Relaxed point defects in WTa4Ge3 (I4/mcm)

Each is one defect in a periodic cell, named by the atoms that it adds and removes. Nearby atoms may have rearranged, and its site needn't be the most stable one. Unless it was free, the lattice is the bulk crystal's, which may come from another functional.

One Ta vacancy (Ge18Ta23W6), relaxed in r2SCAN:
47
Lattice="0 10.0523 0 -10.0523 0 0 5.0262 -5.0262 7.6675" pbc="T T T"
Ta -2.269 0.737 0
Ge -6.727 1.65 0
Ta -4.22 2.769 0
Ge -1.468 3.274 0
Ta -7.312 4.277 0
Ta -2.741 5.736 0
Ge -8.402 6.715 0
Ta -5.795 7.271 0
Ta -0.751 7.886 0
Ge -3.367 8.36 0
Ta -7.783 9.275 0
W -5.009 0.002 1.277
Ge 0.044 0.14 1.255
Ge -5.034 5.019 1.264
W 0.004 5.071 1.279
Ge -6.701 -1.661 2.539
Ta -5.805 2.765 2.499
Ta -2.747 4.279 2.542
Ta -7.293 5.787 2.548
Ta 0.733 7.832 2.538
Ta -2.249 -0.756 2.564
Ta -7.789 0.765 2.563
Ge -3.349 1.683 2.556
Ta -0.745 2.268 2.63
Ge 1.629 3.373 2.562
Ge -1.669 6.705 2.561
Ta -4.274 7.288 2.55
W -5.032 0.022 3.813
Ge 0.002 -0.015 3.85
Ge -5.024 5.011 3.818
W -0.006 5.048 3.855
Ta -5.771 -2.758 5.038
Ge 1.677 -3.343 5.111
Ge -3.397 -1.653 5.106
Ta 2.279 -0.747 5.125
Ta -2.266 0.76 5.12
Ge -6.695 1.679 5.106
Ta 0.753 2.262 5.117
Ta -4.293 2.806 5.13
Ge -1.675 3.365 5.128
Ta 2.777 4.27 5.103
Ta -2.763 5.791 5.105
Ta -0.779 -2.261 5.168
W -5.022 0.045 6.389
Ge -0.008 -0.007 6.404
W 0.017 5.029 6.39
Ge -4.982 5.166 6.413

One W vacancy (Ge18Ta24W5), relaxed in r2SCAN:
47
Lattice="0 10.0523 0 -10.0523 0 0 5.0262 -5.0262 7.6675" pbc="T T T"
Ge -6.674 1.648 0.005
Ge -3.378 8.404 0.005
Ge -1.581 3.446 0.144
Ge -8.472 6.607 0.144
W -5.026 0 1.278
Ge 0 0 1.278
Ge -5.026 5.026 1.278
Ge 1.581 3.446 2.412
Ge -1.581 6.607 2.412
Ge -6.674 -1.648 2.551
Ta -2.26 -0.773 2.576
Ta -7.792 0.773 2.576
Ge -3.378 1.648 2.551
Ta -0.779 2.225 2.585
Ta -5.799 2.766 2.576
Ta -2.801 4.247 2.585
Ta -7.251 5.805 2.585
Ta -4.253 7.287 2.576
Ta 0.779 7.827 2.585
W 0 5.026 3.736
Ge 0 0 3.84
Ge -5.026 5.026 3.84
W -5.026 0 3.902
Ta -5.79 -2.782 5.13
Ta -0.763 -2.245 5.094
Ge -3.367 -1.659 5.131
Ta 2.245 -0.763 5.13
Ta -2.245 0.763 5.13
Ge -6.685 1.659 5.131
Ta 0.763 2.245 5.094
Ta -4.263 2.782 5.13
Ge -1.659 3.367 5.093
Ta 2.782 4.263 5.094
Ta -2.782 5.79 5.094
Ge 1.659 6.685 5.093
W 0 5.026 6.321
Ge 0 0 6.383
Ge -5.026 5.026 6.383
W -5.026 0 6.487
Ta 2.766 -4.253 7.648
Ta -4.247 -2.801 7.638
Ta 0.773 -2.26 7.648
Ta -2.225 -0.779 7.638
Ta 2.225 0.779 7.638
Ta -0.773 2.26 7.648
Ta 4.247 2.801 7.638
Ta -2.766 4.253 7.648

One Ge vacancy (Ge17Ta24W6), relaxed in r2SCAN:
47
Lattice="0 10.0523 0 -10.0523 0 0 5.0262 -5.0262 7.6675" pbc="T T T"
Ta -2.225 0.756 0.051
Ta -9.296 2.225 0.051
Ta -0.756 7.827 0.051
Ta -7.827 9.296 0.051
W -5.026 0 1.278
Ge -5.026 5.026 1.278
W 0 5.026 1.278
Ta -2.225 -0.756 2.505
Ta -7.827 0.756 2.505
Ta -0.756 2.225 2.505
Ta 0.756 7.827 2.505
Ge -6.691 -1.652 2.56
Ge -3.361 1.652 2.56
Ta -5.79 2.765 2.559
Ge 1.652 3.361 2.56
Ta -2.765 4.263 2.559
Ta -7.287 5.79 2.559
Ge -1.652 6.691 2.56
Ta -4.263 7.287 2.559
Ge 0 0 3.687
W -5.026 0 3.839
W 0 5.026 3.839
Ge -5.026 5.026 3.859
Ta -5.779 -2.774 5.103
Ta -0.753 -2.252 5.121
Ge -3.356 -1.67 5.112
Ta 2.252 -0.753 5.121
Ta -2.252 0.753 5.121
Ge -6.696 1.67 5.112
Ta 0.753 2.252 5.121
Ta -4.273 2.774 5.103
Ge -1.67 3.356 5.112
Ta 2.774 4.273 5.103
Ta -2.774 5.779 5.103
Ge 1.67 6.696 5.112
W -5.026 0 6.384
Ge 0 0 6.365
W 0 5.026 6.384
Ge -5.026 5.026 6.536
Ge -1.665 -3.374 7.663
Ta 0.763 -2.261 7.664
Ge 3.374 -1.665 7.663
Ta -2.261 -0.763 7.664
Ta 2.261 0.763 7.664
Ge -3.374 1.665 7.663
Ta -0.763 2.261 7.664
Ge 1.665 3.374 7.663
